Relaxed structures from a DFT study of Hf on W's site in W (Im-3m)

They can include metastable forms and reference structures, such as a clean host or a free molecule. Learned potentials proposed many of the starting structures, and made any amorphous part.

A periodic cell (HfW215), relaxed in r2SCAN:
216
Lattice="-9.507 9.507 9.507 9.507 -9.507 9.507 9.507 9.507 -9.507" pbc="T T T"
W 7.897 7.897 -7.897
W 6.339 6.339 -6.339
W 9.507 6.331 -6.331
W 6.331 9.507 -6.331
W 4.753 4.753 -4.753
W 7.923 4.753 -4.753
W 11.091 4.753 -4.753
W 4.753 7.923 -4.753
W 4.753 11.091 -4.753
W 7.922 7.922 -4.745
W 3.168 3.168 -3.168
W 6.337 3.169 -3.169
W 9.507 3.169 -3.169
W 12.677 3.169 -3.169
W 3.169 6.337 -3.169
W 6.338 6.338 -3.17
W 9.507 6.338 -3.167
W 3.169 9.507 -3.169
W 6.338 9.507 -3.167
W 3.169 12.677 -3.169
W 1.61 1.61 -1.61
W 4.762 1.585 -1.585
W 7.924 1.585 -1.585
W 11.09 1.585 -1.585
W 14.251 1.585 -1.585
W 1.585 4.762 -1.585
W 4.754 4.754 -1.584
W 7.922 4.753 -1.585
W 11.091 4.753 -1.585
W 1.585 7.924 -1.585
W 4.753 7.922 -1.585
W 7.922 7.922 -1.583
W 1.585 11.09 -1.585
W 4.753 11.091 -1.585
W 1.585 14.251 -1.585
Hf 0 0 0
W 3.176 0 0
W 6.342 0 0
W 9.507 0 0
W 12.672 0 0
W 15.838 0 0
W 0 3.176 0
W 3.176 3.176 0
W 6.34 3.169 0
W 9.507 3.169 0
W 12.674 3.169 0
W 0 6.342 0
W 3.169 6.34 0
W 6.338 6.338 0
W 9.507 6.338 0
W 0 9.507 0
W 3.169 9.507 0
W 6.338 9.507 0
W 0 12.672 0
W 3.169 12.674 0
W 0 15.838 0
W 1.61 -1.61 1.61
W 4.762 -1.585 1.585
W 7.924 -1.585 1.585
W 11.09 -1.585 1.585
W 14.251 -1.585 1.585
W -1.61 1.61 1.61
W 1.61 1.61 1.61
W 4.762 1.585 1.585
W 7.924 1.585 1.585
W 11.09 1.585 1.585
W 14.251 1.585 1.585
W -1.585 4.762 1.585
W 1.585 4.762 1.585
W 4.754 4.754 1.584
W 7.922 4.753 1.585
W 11.091 4.753 1.585
W -1.585 7.924 1.585
W 1.585 7.924 1.585
W 4.753 7.922 1.585
W 7.922 7.922 1.583
W -1.585 11.09 1.585
W 1.585 11.09 1.585
W 4.753 11.091 1.585
W -1.585 14.251 1.585
W 1.585 14.251 1.585
W 3.168 -3.168 3.168
W 6.337 -3.169 3.169
W 9.507 -3.169 3.169
W 12.677 -3.169 3.169
W 0 0 3.176
W 3.176 0 3.176
W 6.34 0 3.169
W 9.507 0 3.169
W 12.674 0 3.169
W -3.168 3.168 3.168
W 0 3.176 3.176
W 3.168 3.168 3.168
W 6.337 3.169 3.169
W 9.507 3.169 3.169
W 12.677 3.169 3.169
W -3.169 6.337 3.169
W 0 6.34 3.169
W 3.169 6.337 3.169
W 6.338 6.338 3.17
W 9.507 6.338 3.167
W -3.169 9.507 3.169
W 0 9.507 3.169
W 3.169 9.507 3.169
W 6.338 9.507 3.167
W -3.169 12.677 3.169
W 0 12.674 3.169
W 3.169 12.677 3.169
W 7.922 7.922 4.745
W 4.753 -4.753 4.753
W 7.923 -4.753 4.753
W 11.091 -4.753 4.753
W 1.585 -1.585 4.762
W 4.754 -1.584 4.754
W 7.922 -1.585 4.753
W 11.091 -1.585 4.753
W -1.585 1.585 4.762
W 1.585 1.585 4.762
W 4.754 1.584 4.754
W 7.922 1.585 4.753
W 11.091 1.585 4.753
W -4.753 4.753 4.753
W -1.584 4.754 4.754
W 1.584 4.754 4.754
W 4.753 4.753 4.753
W 7.923 4.753 4.753
W 11.091 4.753 4.753
W -4.753 7.923 4.753
W -1.585 7.922 4.753
W 1.585 7.922 4.753
W 4.753 7.923 4.753
W -4.753 11.091 4.753
W -1.585 11.091 4.753
W 1.585 11.091 4.753
W 4.753 11.091 4.753
W 6.339 -6.339 6.339
W 9.507 -6.331 6.331
W 3.169 -3.169 6.337
W 6.338 -3.17 6.338
W 9.507 -3.167 6.338
W 0 0 6.342
W 3.169 0 6.34
W 6.338 0 6.338
W 9.507 0 6.338
W -3.169 3.169 6.337
W 0 3.169 6.34
W 3.169 3.169 6.337
W 6.338 3.17 6.338
W 9.507 3.167 6.338
W -6.339 6.339 6.339
W -3.17 6.338 6.338
W 0 6.338 6.338
W 3.17 6.338 6.338
W 6.339 6.339 6.339
W 9.507 6.331 6.331
W -6.331 9.507 6.331
W -3.167 9.507 6.338
W 0 9.507 6.338
W 3.167 9.507 6.338
W 6.331 9.507 6.331
W 7.897 -7.897 7.897
W 4.753 -4.753 7.923
W 7.922 -4.745 7.922
W 1.585 -1.585 7.924
W 4.753 -1.585 7.922
W 7.922 -1.583 7.922
W -1.585 1.585 7.924
W 1.585 1.585 7.924
W 4.753 1.585 7.922
W 7.922 1.583 7.922
W 7.922 4.745 7.922
W -4.753 4.753 7.923
W -1.585 4.753 7.922
W 1.585 4.753 7.922
W 4.753 4.753 7.923
W -7.897 7.897 7.897
W -4.745 7.922 7.922
W -1.583 7.922 7.922
W 1.583 7.922 7.922
W 4.745 7.922 7.922
W 7.897 7.897 7.897
W 6.331 -6.331 9.507
W 3.169 -3.169 9.507
W 6.338 -3.167 9.507
W 0 0 9.507
W 3.169 0 9.507
W 6.338 0 9.507
W -3.169 3.169 9.507
W 0 3.169 9.507
W 3.169 3.169 9.507
W 6.338 3.167 9.507
W -6.331 6.331 9.507
W -3.167 6.338 9.507
W 0 6.338 9.507
W 3.167 6.338 9.507
W 6.331 6.331 9.507
W 4.753 -4.753 11.091
W 1.585 -1.585 11.09
W 4.753 -1.585 11.091
W -1.585 1.585 11.09
W 1.585 1.585 11.09
W 4.753 1.585 11.091
W -4.753 4.753 11.091
W -1.585 4.753 11.091
W 1.585 4.753 11.091
W 4.753 4.753 11.091
W 3.169 -3.169 12.677
W 0 0 12.672
W 3.169 0 12.674
W -3.169 3.169 12.677
W 0 3.169 12.674
W 3.169 3.169 12.677
W 1.585 -1.585 14.251
W -1.585 1.585 14.251
W 1.585 1.585 14.251
W 0 0 15.838
